Relaxed structures from a DFT study of these cases:
- an O vacancy with added N near the interface of amorphous HfO2 on amorphous In3GaZn2O8
- an O vacancy near the interface of amorphous HfO2 on amorphous In3GaZn2O8

They can include metastable forms and reference structures, such as a clean host or a free molecule. Learned potentials proposed many of the starting structures, and made any amorphous part.

A periodic cell (Ga10Hf40In30NO159Zn20, charge +1), relaxed in r2SCAN:
260
Lattice="11 0 0 0 11 0 0 0 26.6804" pbc="T T T"
O 4.334 5.725 0.309
In 1.723 9.257 0.264
O 5.101 10.985 0.485
Ga 0.822 4.085 0.743
O 3.474 8.252 0.706
O 10.487 5.387 0.869
In 9.613 1.822 0.955
Zn 5.092 1.856 1.082
O 0.399 7.777 1.103
O 7.006 5.281 1.412
Zn 6.898 7.372 1.418
O 8.844 7.334 1.527
O 7.416 9.67 1.468
In 9.608 9.382 1.787
O 0.579 2.609 1.902
O 0.703 10.207 1.899
In 1.878 0.956 1.995
O 1.931 5.052 1.976
In 4.871 9.498 1.955
In 3.666 6.49 2.103
Zn 7.23 0.393 2.346
In 8.89 5.262 2.328
O 3.582 2.152 2.407
Ga 0.742 6.467 2.399
O 9.24 0.397 2.481
O 6.442 2.258 2.509
Zn 5.948 4.104 2.479
O 5.391 7.598 2.748
O 9.152 3.196 2.759
O 3.138 10.408 2.914
Zn 3.04 3.789 3.291
O 2.128 7.348 3.275
O 4.61 5.013 3.462
O 10.508 5.932 3.643
O 5.786 10.687 3.556
In 1.548 9.252 3.707
Zn 4.251 0.848 3.827
O 10.269 9.079 3.877
Zn 7.773 2.436 3.975
In 0.011 3.378 3.978
O 0.717 1.267 4.248
O 7.9 5.614 4.227
In 9.967 0.117 4.52
In 5.788 6.578 4.659
In 9.257 7.37 4.685
O 1.871 3.948 4.785
O 8.024 0.683 4.945
O 7.302 8.097 4.855
In 6.661 9.937 5.344
O 3.525 1.35 5.485
O 9.825 3.67 5.639
O 7.085 3.095 5.682
O 3.857 6.912 5.658
O 1.88 9.304 5.756
Ga 8.118 4.656 5.857
In 1.571 1.169 6.23
In 2.634 5.266 6.215
O 4.768 9.714 6.337
O 6.347 5.52 6.363
O 10.697 0.045 6.516
Ga 3.385 8.467 6.521
O 9.937 7.943 6.554
Zn 5.534 3.592 6.847
Ga 4.288 0.422 6.901
In 7.655 1.425 6.975
Zn 0.36 9.174 6.984
O 7.49 10.352 7.223
O 5.593 1.577 7.431
O 8.859 5.33 7.442
O 3.857 4.218 7.479
O 1.069 5.532 7.508
In 10.62 3.982 7.669
O 2.773 0.309 7.91
O 0.907 2.266 7.928
Ga 9.192 7.064 7.95
O 9.118 2.329 8.074
Zn 6.435 6.08 8.169
O 2.892 8.081 8.258
In 10.364 0.588 8.561
O 6.397 4.092 8.774
O 7.585 7.575 8.761
O 0.544 9.764 8.86
Zn 1.54 6.705 9.016
In 7.076 9.697 9.134
O 10.454 7.032 9.298
Zn 5.452 1.314 9.444
Zn 2.208 1.93 9.362
In 4.39 4.469 9.505
In 2.694 9.774 9.524
O 5.024 10.379 9.642
O 7.327 1.19 9.711
In 8.068 3.364 9.744
O 10.088 4.244 9.792
O 5.344 6.431 9.841
O 9.103 10.038 9.753
O 4.056 2.477 9.95
Ga 10.561 8.798 10.245
O 2.763 5.605 10.289
O 10.488 1.236 10.499
O 2.393 0.438 10.738
O 1.411 7.989 10.686
Ga 9.865 5.905 10.791
In 7.067 7.056 11.005
O 1.734 2.926 11.222
O 8.065 5.252 11.192
In 3.849 7.166 11.156
O 6.708 9.093 11.23
In 8.593 0.591 11.267
O 9.196 7.649 11.356
In 10.668 3.061 11.596
O 3.591 9.124 11.621
Ga 5.193 10.119 11.608
O 8.534 2.707 11.75
Zn 0.817 0.381 11.806
In 3.611 1.898 11.988
O 10.87 9.68 12.031
O 0.037 5.251 12.108
In 2.2 4.714 12.159
O 5.483 0.895 12.294
O 4.222 4.011 12.348
O 5.449 6.749 12.616
In 1.387 8.309 12.766
Zn 8.054 4.153 12.922
O 10.789 1.457 13.098
In 9.188 8.84 13.082
O 8.167 10.792 13.108
O 2.577 6.521 13.277
Ga 5.115 5.118 13.499
O 2.6 0.925 13.582
O 5.201 9.847 13.683
O 10.728 7.497 13.826
O 1.314 3.832 13.961
Zn 5.908 8.067 14.005
O 9.499 4.418 14.215
Hf 6.323 0.423 14.29
N 6.695 4.378 14.251
Hf 0.123 5.577 14.281
O 7.776 8.058 14.306
Zn 3.351 10.285 14.325
Zn 9.674 0.623 14.586
Hf 1.1 1.946 14.64
O 2.225 8.707 14.681
O 5.187 1.961 15.233
O 4.339 5.281 15.205
O 0.356 10.802 15.325
O 7.2 5.194 15.427
Hf 3.138 6.97 15.413
O 8.004 0.432 15.472
Zn 8.45 6.841 15.539
O 10.334 2.293 15.641
O 4.929 7.921 15.7
O 1.54 5.814 15.852
Hf 5.707 3.844 16.134
O 10.06 5.951 16.085
Hf 9.238 3.859 16.209
O 5.747 10.683 16.182
O 2.234 2.075 16.286
O 3.04 10.57 16.291
O 7.465 2.804 16.487
Hf 1.25 9.725 16.684
Hf 4.184 1.075 16.863
O 7.619 7.626 17.206
Hf 5.806 8.858 17.233
O 4.144 3.311 17.318
O 2.456 7.783 17.329
Hf 7.752 0.948 17.362
O 10.731 8.251 17.382
O 0.069 4.093 17.517
Hf 0.594 6.354 17.591
O 9.44 10.707 17.716
Hf 1.993 3.252 17.863
O 8.627 4.873 17.92
O 5.85 1.258 18.301
O 9.179 2.115 18.305
O 5.985 4.505 18.314
Hf 9.038 8.829 18.397
O 5.326 7.342 18.531
O 4.473 9.846 18.497
O 7.186 9.966 18.49
O 1.191 10.72 18.487
Hf 7.201 6.064 18.581
O 3.272 1.749 18.71
O 2.081 5.139 18.729
O 0.826 2.223 19.206
Hf 10.425 0.634 19.264
Hf 9.968 3.768 19.346
Hf 5.12 2.966 19.361
Hf 3.551 8.145 19.374
O 10.622 5.923 19.454
O 8.34 7.325 19.683
O 1.47 7.75 19.806
O 9.996 9.525 20.014
Hf 5.834 10.672 20.025
Hf 2.408 0.709 20.18
O 6.75 2.603 20.41
O 8.384 4.704 20.403
Hf 1.489 5.805 20.613
O 3.609 6.554 20.621
O 4.495 1.054 20.742
O 9.686 2.089 20.737
O 2.67 9.755 20.755
O 5.029 9.043 20.918
O 4.281 3.777 21.029
O 0.535 0.257 21.057
O 0.219 4.139 21.086
Hf 9.326 6.321 21.198
Hf 0.664 9.106 21.227
O 7.305 10.642 21.338
O 2.24 2.037 21.741
Hf 7.554 3.494 21.938
O 0.103 7.021 21.899
Hf 0.205 2.224 22.11
Hf 4.361 5.524 22.226
O 8.111 7.596 22.181
O 6.389 5.216 22.304
O 2.226 5.629 22.507
Hf 4.137 2.178 22.625
Hf 3.877 9.159 22.619
Hf 8.173 9.541 22.676
O 1.947 8.591 22.846
O 10.194 9.417 22.806
O 8.827 5.218 22.954
O 4.146 0.071 23.107
O 6.222 2.401 23.16
O 8.951 2.58 23.279
O 4.78 7.372 23.252
O 4.032 4.052 23.588
O 0.552 0.711 23.725
O 0.444 3.299 23.832
Hf 7.228 6.575 23.781
Hf 1.348 6.869 23.817
O 7.192 8.655 24.247
O 8.589 10.913 24.242
Hf 7.522 1.718 24.646
O 3.212 1.874 24.553
Hf 9.712 4.223 24.566
Hf 10.487 10.257 24.7
O 3.767 9.214 24.849
O 6.115 0.229 24.883
O 10.925 5.919 24.875
O 5.739 5.78 24.977
O 2.811 6.295 25.021
O 0.571 8.509 25.24
Hf 4.117 0.149 25.257
Hf 1.16 1.901 25.265
O 8.003 3.529 25.449
O 8.441 6.229 25.38
Hf 3.84 4.298 25.574
Hf 4.484 7.382 25.595
Hf 7.245 9.919 26.076
O 10.848 0.555 26.214
O 10.569 3.109 26.189
O 9.254 9.148 26.191
O 5.269 3.123 26.332
O 2.146 3.525 26.273
Zn 6.707 4.655 26.307
Hf 10.024 7.128 26.335
O 2.392 0.321 26.504
O 7.932 0.977 26.6
O 6.046 8.274 26.56

A periodic cell (Ga10Hf40In30NO159Zn20, charge +1), relaxed in r2SCAN:
260
Lattice="11 0 0 0 11 0 0 0 26.6804" pbc="T T T"
O 4.339 5.738 0.334
In 1.722 9.249 0.262
O 5.066 0.005 0.514
Ga 0.841 4.082 0.743
O 3.47 8.257 0.734
In 9.629 1.832 0.948
O 10.514 5.394 0.911
Zn 5.066 1.873 1.077
O 0.395 7.79 1.13
O 7.005 5.296 1.429
Zn 6.905 7.386 1.424
O 7.42 9.647 1.479
O 8.851 7.335 1.587
In 9.622 9.382 1.791
O 0.585 2.611 1.91
O 0.71 10.214 1.909
In 1.889 0.955 1.985
O 1.942 5.043 1.994
In 4.866 9.502 1.959
In 3.663 6.502 2.121
Zn 7.224 0.42 2.252
In 8.886 5.259 2.339
O 3.576 2.165 2.417
Ga 0.735 6.455 2.403
O 9.239 0.401 2.47
O 6.425 2.27 2.51
Zn 5.922 4.114 2.451
O 9.15 3.197 2.765
O 5.393 7.606 2.768
O 3.142 10.416 2.938
Zn 3.034 3.798 3.306
O 2.117 7.333 3.301
O 4.61 5.017 3.481
O 5.802 10.708 3.533
O 10.513 5.911 3.667
In 1.553 9.247 3.703
Zn 4.265 0.865 3.82
O 10.275 9.086 3.891
Zn 7.753 2.434 3.957
In 0.016 3.397 3.971
O 0.716 1.283 4.247
O 7.897 5.619 4.245
In 9.972 0.131 4.497
In 5.791 6.571 4.665
In 9.257 7.375 4.674
O 1.878 3.934 4.82
O 8.029 0.692 4.93
O 7.299 8.085 4.901
In 6.658 9.944 5.307
O 3.542 1.366 5.486
O 9.822 3.662 5.637
O 7.077 3.102 5.683
O 3.869 6.914 5.684
O 1.884 9.309 5.758
Ga 8.121 4.652 5.855
In 1.576 1.175 6.204
In 2.66 5.258 6.232
O 4.774 9.723 6.337
O 6.337 5.505 6.386
O 10.697 0.049 6.504
Ga 3.387 8.476 6.526
O 9.936 7.931 6.557
Ga 4.3 0.432 6.896
In 7.675 1.425 6.93
Zn 5.54 3.605 6.893
Zn 0.35 9.177 6.965
O 7.49 10.359 7.195
O 5.614 1.591 7.422
O 8.857 5.313 7.449
O 3.876 4.252 7.545
O 1.073 5.529 7.503
In 10.623 3.989 7.647
O 2.773 0.323 7.893
O 0.896 2.271 7.912
Ga 9.188 7.049 7.945
O 9.129 2.32 8.055
Zn 6.38 6.087 8.186
O 2.889 8.097 8.269
In 10.376 0.585 8.548
O 6.387 4.099 8.834
O 7.585 7.551 8.772
O 0.549 9.765 8.85
Zn 1.532 6.721 8.999
In 7.076 9.668 9.08
Zn 2.215 1.939 9.304
O 10.462 7.022 9.289
Zn 5.483 1.322 9.426
In 2.692 9.809 9.509
In 4.374 4.468 9.616
O 5.042 10.396 9.587
O 7.349 1.234 9.735
In 8.079 3.326 9.697
O 9.106 10.037 9.706
O 10.041 4.263 9.798
O 5.327 6.45 9.84
O 4.042 2.435 9.877
Ga 10.559 8.805 10.236
O 2.704 5.654 10.286
O 10.462 1.227 10.504
O 2.337 0.477 10.715
O 1.376 8.021 10.712
Ga 9.853 5.926 10.795
In 7.03 7.105 11.045
In 3.799 7.222 11.133
O 1.744 2.997 11.186
O 6.756 9.176 11.189
In 8.589 0.531 11.25
O 8.039 5.272 11.309
O 9.188 7.661 11.32
In 10.7 3.051 11.558
O 3.595 9.203 11.562
Ga 5.213 10.153 11.567
Zn 0.807 0.382 11.844
O 8.564 2.727 11.775
In 3.595 1.911 11.929
O 4.178 4.037 12.074
O 10.825 9.696 12.059
O 5.49 0.93 12.227
In 2.142 4.786 12.187
O 10.929 5.23 12.163
O 5.422 6.901 12.52
Ga 8.013 4.141 12.826
In 1.34 8.331 12.792
O 10.832 1.52 13.115
In 9.143 8.807 13.091
O 8.182 10.769 13.098
O 2.611 6.613 13.21
Zn 5.126 5.168 13.274
O 2.588 0.986 13.546
O 5.224 9.926 13.68
N 6.456 3.905 13.778
O 10.698 7.471 13.847
O 1.231 3.916 13.961
Zn 5.859 8.107 13.994
O 7.718 7.736 14.057
Hf 6.332 0.52 14.248
O 9.111 4.534 14.27
Zn 3.37 10.363 14.33
Hf 10.948 5.56 14.358
Zn 9.713 0.722 14.584
Hf 1.157 2.001 14.695
O 2.202 8.79 14.671
O 5.086 1.939 15.125
O 4.282 5.316 15.105
O 8.037 0.522 15.413
Hf 3.125 6.982 15.351
O 0.419 10.971 15.377
O 10.364 2.481 15.587
Zn 8.243 6.753 15.562
O 4.861 8.029 15.657
Hf 5.665 3.925 15.803
O 1.427 5.939 15.806
O 2.403 2.355 16.246
O 9.918 5.892 16.172
O 5.834 10.798 16.196
O 6.935 5.425 16.337
O 3.068 10.708 16.282
O 7.377 2.822 16.438
Hf 9.155 3.854 16.434
Hf 1.314 9.734 16.656
Hf 4.283 1.174 16.89
O 7.598 7.946 17.042
Hf 5.771 8.957 17.204
Hf 7.737 0.928 17.342
O 2.457 7.831 17.284
O 10.742 8.268 17.35
O 4.56 3.4 17.388
O 0.108 4.124 17.573
Hf 0.619 6.41 17.648
O 9.432 10.692 17.67
Hf 1.995 3.322 17.919
O 9.225 2.112 18.201
O 8.593 4.673 18.211
O 5.9 1.273 18.348
Hf 7.028 6.043 18.322
Hf 9.004 8.812 18.342
O 5.264 7.395 18.41
O 4.446 9.921 18.516
O 7.184 10.023 18.532
O 1.25 10.669 18.459
O 3.318 1.866 18.693
O 2.148 5.205 18.704
O 0.858 2.145 19.117
Hf 10.46 0.57 19.22
O 5.947 4.817 19.309
Hf 10.033 3.688 19.425
Hf 3.555 8.154 19.362
Hf 5.206 2.998 19.464
O 10.642 5.878 19.492
O 8.295 7.187 19.483
O 1.45 7.724 19.735
O 9.981 9.478 19.995
Hf 2.469 0.669 20.11
Hf 5.872 10.701 20.054
O 6.805 2.459 20.513
Hf 1.496 5.787 20.643
O 3.592 6.585 20.649
O 4.491 1.044 20.742
O 9.793 1.947 20.685
O 8.694 4.501 20.726
O 2.686 9.705 20.733
O 5.052 9.038 20.904
O 0.599 0.185 21.001
O 0.464 3.994 21.027
O 4.246 3.698 21.137
Hf 9.262 6.35 21.134
Hf 0.669 9.071 21.197
O 7.308 10.667 21.396
O 2.266 1.923 21.727
O 0.073 6.979 21.875
Hf 7.478 3.49 22.007
Hf 0.277 2.143 22.084
O 8.01 7.618 22.094
Hf 4.372 5.501 22.215
O 6.388 5.207 22.377
O 2.236 5.637 22.535
Hf 3.882 9.13 22.594
Hf 4.129 2.151 22.656
Hf 8.186 9.531 22.674
O 1.939 8.561 22.822
O 10.202 9.399 22.8
O 4.176 0.028 23.117
O 8.834 5.359 23.08
O 6.174 2.361 23.258
O 8.897 2.603 23.272
O 4.779 7.366 23.273
O 4.021 4.059 23.623
O 0.584 0.674 23.723
O 0.429 3.252 23.809
Hf 7.245 6.586 23.804
Hf 1.341 6.864 23.834
O 7.254 8.647 24.271
O 8.603 10.917 24.263
Hf 9.72 4.202 24.54
O 3.205 1.835 24.558
Hf 7.512 1.703 24.682
Hf 10.498 10.245 24.695
O 6.124 0.186 24.922
O 10.917 5.905 24.902
O 3.727 9.195 24.865
O 5.746 5.791 25.001
O 2.793 6.302 25.058
O 0.575 8.498 25.244
Hf 4.118 0.116 25.262
Hf 1.167 1.893 25.265
O 8.041 3.508 25.487
O 8.393 6.27 25.496
Hf 3.863 4.311 25.598
Hf 4.476 7.38 25.6
Hf 7.274 9.889 26.08
O 10.84 0.564 26.203
O 10.598 3.124 26.197
O 9.281 9.146 26.219
O 5.298 3.141 26.346
O 2.169 3.506 26.28
Zn 6.762 4.689 26.304
Hf 10.023 7.109 26.355
O 2.381 0.311 26.511
O 6.033 8.29 26.568
O 7.918 0.963 26.651

A periodic cell (Ga10Hf40In30NO159Zn20, charge +4, net moment 1 μB), relaxed in r2SCAN:
260
Lattice="11 0 0 0 11 0 0 0 26.6804" pbc="T T T"
O 4.308 5.758 0.336
In 1.712 9.29 0.288
O 5.074 0.004 0.513
Ga 0.832 4.107 0.746
O 3.463 8.283 0.741
O 10.503 5.417 0.902
In 9.628 1.849 0.969
Zn 5.072 1.887 1.058
O 0.387 7.818 1.14
O 6.97 5.318 1.44
Zn 6.902 7.424 1.429
O 7.417 9.655 1.482
O 8.85 7.357 1.602
In 9.629 9.406 1.819
O 0.558 2.642 1.902
O 0.72 10.236 1.94
In 1.869 0.988 2.042
O 1.927 5.048 2.024
In 4.855 9.526 1.992
In 3.66 6.508 2.139
Zn 7.231 0.419 2.274
In 8.865 5.278 2.319
O 3.565 2.199 2.38
Ga 0.731 6.479 2.404
O 9.24 0.418 2.496
O 6.379 2.262 2.545
Zn 5.917 4.117 2.48
O 9.119 3.216 2.76
O 5.386 7.621 2.772
O 3.154 10.451 2.977
Zn 3.017 3.797 3.321
O 2.117 7.338 3.32
O 4.588 5.023 3.505
O 5.83 10.708 3.555
O 10.524 5.889 3.666
In 1.586 9.261 3.741
Zn 4.341 0.936 3.762
In 10.971 3.468 3.945
O 10.308 9.109 3.915
Zn 7.759 2.4 3.954
O 0.731 1.343 4.217
O 7.91 5.639 4.23
In 10.017 0.163 4.527
In 5.82 6.583 4.649
In 9.277 7.388 4.669
O 1.86 3.841 4.883
O 7.32 8.092 4.921
O 8.07 0.691 4.976
In 6.705 9.957 5.33
O 3.624 1.514 5.412
O 7.098 3.082 5.667
O 9.819 3.682 5.661
O 3.914 6.914 5.725
Ga 8.117 4.657 5.83
O 1.936 9.228 5.803
In 1.631 1.534 6.14
In 2.654 5.287 6.178
O 6.332 5.483 6.349
O 4.79 9.797 6.339
O 10.817 0.16 6.516
O 9.962 8.007 6.536
Ga 3.474 8.493 6.524
Zn 5.514 3.575 6.733
Ga 4.329 0.536 6.798
Zn 0.366 9.262 6.922
In 7.679 1.44 6.979
O 7.504 10.368 7.231
O 3.843 4.161 7.429
O 8.831 5.401 7.424
O 5.623 1.613 7.497
O 1.068 5.563 7.452
In 10.573 4.041 7.665
O 2.805 0.571 7.814
O 0.914 2.4 7.948
Ga 9.214 7.14 7.918
O 9.119 2.329 8.135
Zn 6.606 6.051 8.129
O 3.087 8.181 8.361
In 10.461 0.64 8.547
O 6.484 4.101 8.757
O 7.615 7.626 8.767
O 0.631 9.761 8.852
Zn 1.383 6.577 9.023
In 7.098 9.787 9.149
O 10.432 7.029 9.292
In 2.716 10.094 9.288
Zn 2.237 2.153 9.37
In 4.499 4.495 9.382
Zn 5.43 1.316 9.504
O 7.305 1.043 9.742
O 9.186 10.004 9.743
O 4.916 10.361 9.706
In 8.091 3.344 9.771
O 10.083 4.285 9.818
O 5.454 6.435 9.873
O 4.126 2.587 10.056
O 2.876 5.579 10.189
Ga 10.645 8.782 10.238
In 3.738 7.512 10.318
O 10.583 1.206 10.522
O 2.421 0.523 10.73
O 1.449 7.771 10.677
Ga 9.857 5.887 10.852
In 7.21 7.131 10.924
In 8.675 0.531 11.234
O 1.75 3.05 11.169
O 6.646 9.082 11.229
O 8.034 5.262 11.326
O 9.287 7.657 11.354
In 10.717 3.045 11.62
O 8.609 2.65 11.703
Ga 5.121 10.104 11.673
O 3.631 8.915 11.821
Zn 0.871 0.348 11.855
In 3.544 1.923 12.02
In 2.205 4.872 12.038
O 0.055 9.596 12.022
O 5.428 0.925 12.237
O 0.015 5.224 12.181
In 1.563 8.23 12.755
O 5.217 6.273 12.934
Zn 7.975 3.985 12.959
O 3.8 3.775 13.096
In 9.316 8.8 13.109
O 8.353 10.704 13.084
O 10.87 1.495 13.17
N 5.57 5.184 13.156
O 2.528 0.877 13.576
O 2.341 6.355 13.564
O 5.217 10.015 13.708
O 10.785 7.508 13.921
O 7.741 7.679 13.902
O 6.705 2.877 13.986
O 1.221 3.783 14.026
Zn 6.077 8.409 14.161
Hf 6.232 0.826 14.27
O 9.272 4.533 14.33
Zn 3.366 10.285 14.336
Hf 0.069 5.573 14.351
Zn 9.508 0.692 14.463
Ga 2.914 3.939 14.761
O 2.256 8.723 14.76
Hf 1.022 1.574 14.855
O 0.18 10.732 15.325
O 7.876 0.504 15.414
Zn 8.4 6.752 15.412
Hf 3.11 6.957 15.512
O 4.933 1.953 15.552
Hf 5.941 3.812 15.601
O 4.147 5.022 15.587
O 4.932 7.86 15.625
O 10.304 2.287 15.703
O 1.504 5.715 15.969
O 2.334 2.719 16.106
O 7.127 5.369 16.064
O 10.003 5.925 16.211
O 5.71 10.622 16.172
O 2.71 10.931 16.19
Hf 9.216 3.849 16.369
O 7.441 2.792 16.553
Hf 1.154 9.606 16.678
O 7.568 7.798 16.995
Hf 4.269 0.753 17.069
Hf 5.782 8.828 17.221
O 2.388 7.841 17.293
Hf 7.764 0.918 17.37
O 10.666 8.227 17.393
O 10.972 4.069 17.64
Hf 0.517 6.361 17.69
O 9.364 10.61 17.715
Hf 1.835 3.356 17.946
Hf 6.973 5.889 18.085
O 5.631 4.351 18.157
O 8.512 4.634 18.182
O 9.204 2.017 18.324
O 5.955 1.214 18.407
O 5.186 7.33 18.413
Hf 8.913 8.721 18.406
O 4.338 9.969 18.393
O 1.184 10.601 18.437
O 3.419 2.039 18.539
O 7.106 9.878 18.548
O 2.075 5.159 18.743
O 0.9 2.034 19.106
Hf 10.41 0.508 19.264
O 8.126 7.078 19.439
Hf 3.496 8.141 19.419
Hf 5.243 2.932 19.526
Hf 9.895 3.653 19.49
O 10.571 5.899 19.499
O 1.432 7.721 19.76
O 9.913 9.409 20.036
Hf 2.443 0.712 20.063
Hf 5.858 10.637 20.071
O 6.869 2.693 20.509
O 3.553 6.558 20.649
O 4.491 1.07 20.66
O 9.797 1.921 20.737
O 8.623 4.553 20.732
Hf 1.425 5.78 20.685
O 2.663 9.747 20.71
O 4.985 9.01 20.848
O 0.605 0.173 20.997
O 0.422 3.972 20.983
O 4.329 3.778 21.11
Hf 9.181 6.403 21.122
Hf 0.648 9.072 21.223
O 7.281 10.721 21.377
O 2.278 1.951 21.668
O 0.02 6.989 21.877
Hf 0.282 2.139 22.116
Hf 7.465 3.615 22.139
O 7.983 7.686 22.096
O 6.338 5.316 22.349
Hf 4.316 5.563 22.29
O 2.175 5.647 22.55
Hf 3.847 9.17 22.62
Hf 4.125 2.179 22.668
Hf 8.187 9.596 22.684
O 1.923 8.577 22.813
O 10.195 9.43 22.813
O 4.193 0.067 23.087
O 8.751 5.36 23.083
O 6.159 2.404 23.249
O 8.892 2.64 23.306
O 4.763 7.427 23.264
O 3.981 4.064 23.617
O 0.588 0.695 23.73
O 0.432 3.277 23.805
Hf 7.205 6.665 23.829
Hf 1.301 6.895 23.865
O 7.245 8.716 24.26
O 8.603 10.97 24.265
O 3.197 1.849 24.54
Hf 9.72 4.215 24.559
Hf 7.498 1.735 24.72
Hf 10.486 10.271 24.722
O 3.706 9.232 24.85
O 6.114 0.227 24.924
O 10.875 5.936 24.901
O 5.699 5.816 24.981
O 2.78 6.327 25.035
Hf 4.111 0.145 25.276
Hf 1.166 1.91 25.287
O 0.57 8.523 25.253
O 8.015 3.562 25.487
O 8.351 6.345 25.502
Hf 3.855 4.329 25.607
Hf 4.442 7.416 25.635
Hf 7.257 9.922 26.099
O 10.841 0.58 26.22
O 10.581 3.138 26.189
O 9.269 9.182 26.227
O 5.295 3.147 26.317
O 2.156 3.535 26.277
Zn 6.74 4.74 26.308
Hf 9.997 7.147 26.37
O 2.382 0.347 26.516
O 6.037 8.294 26.541
O 7.911 0.998 26.664
